Relaxed crystal structures

NaBiHf2O6 (Pmn21), relaxed in HSE06:
{"group": "Pmn2_1", "cell": {"a": 8.045, "b": 5.779, "c": 5.571}, "sites": [["Na", "2a", 0, 0.7816, 0.99], ["Bi", "2a", 0, 0.2886, 0.5031], ["Hf", "4b", 0.2466, 0.752, 0.497], ["O", "2a", 0, 0.2075, 0.1087], ["O", "2a", 0, 0.7328, 0.4121], ["O", "4b", 0.1926, 0.059, 0.6835], ["O", "4b", 0.2103, 0.5452, 0.7946]]}

HfPS (C2/m), relaxed in HSE06:
{"group": "C2/m", "cell": {"a": 9.125, "b": 3.398, "c": 7.664, "beta": 119.07}, "sites": [["Hf", "4i", 0.1663, 0, 0.2009], ["P", "4i", 0.1268, 0, 0.5213], ["S", "4i", 0.4124, 0, 0.1063]]}

HfMoSb4 (Cm), relaxed in PBE0:
{"group": "Cm", "cell": {"a": 10.263, "b": 3.622, "c": 8.391, "beta": 119.51}, "sites": [["Hf", "2a", 0, 0, 0], ["Mo", "2a", 0.3054, 0, 0.3844], ["Sb", "2a", 0.291, 0, 0.7133], ["Sb", "2a", 0.5628, 0, 0.3112], ["Sb", "2a", 0.7578, 0, 0.0989], ["Sb", "2a", 0.9963, 0, 0.6456]]}

HfMoN2 (P63/mmc), relaxed in HSE06:
{"group": "P6_3/mmc", "cell": {"a": 2.893, "c": 11.785}, "sites": [["Hf", "2a", 0, 0, 0], ["Mo", "2b", 0, 0, 0.25], ["N", "4f", "1/3", "2/3", 0.1386]]}

HfSbTe (Immm), relaxed in HSE06:
{"group": "Immm", "cell": {"a": 3.887, "b": 5.749, "c": 13.481}, "sites": [["Hf", "4i", 0, 0, 0.3715], ["Sb", "4g", 0, 0.2426, 0], ["Te", "4j", 0.5, 0, 0.2094]]}

HfSbTe (C2/m), relaxed in HSE06:
{"group": "C2/m", "cell": {"a": 10.561, "b": 3.782, "c": 8.601, "beta": 120.09}, "sites": [["Hf", "4i", 0.1562, 0, 0.1915], ["Sb", "4i", 0.1429, 0, 0.5272], ["Te", "4i", 0.4113, 0, 0.1127]]}
